Relaxed crystal structures

Ca3Bi2 (R-3c), relaxed in r2SCAN+rVV10:
{"group": "R-3c", "cell": {"a": 8.161, "c": 20.014}, "sites": [["Bi", "12c", 0, 0, 0.3639], ["Ca", "18e", 0.2815, 0, 0.25]]}

CsKCa2Bi2 (Pmn21), relaxed in r2SCAN+rVV10:
{"group": "Pmn2_1", "cell": {"a": 5.429, "b": 9.529, "c": 9.135}, "sites": [["Cs", "2a", 0, 0.7483, 0.661], ["K", "2a", 0, 0.2633, 0.8407], ["Ca", "2a", 0, 0.8963, 0.0829], ["Ca", "2a", 0, 0.3885, 0.4331], ["Bi", "2a", 0, 0.0519, 0.3954], ["Bi", "2a", 0, 0.5601, 0.1224]]}

CsCaBi (Cmcm), relaxed in r2SCAN+rVV10:
{"group": "Cmcm", "cell": {"a": 5.287, "b": 17.465, "c": 5.623}, "sites": [["Cs", "4c", 0, 0.07, 0.25], ["Ca", "4c", 0, 0.7477, 0.25], ["Bi", "4c", 0, 0.3498, 0.25]]}

CsCaBi (P-62m), relaxed in r2SCAN+rVV10:
{"group": "P-62m", "cell": {"a": 8.656, "c": 5.852}, "sites": [["Cs", "3g", 0.5591, 0, 0.5], ["Ca", "3f", 0.2691, 0, 0], ["Bi", "1b", 0, 0, 0.5], ["Bi", "2c", "1/3", "2/3", 0]]}
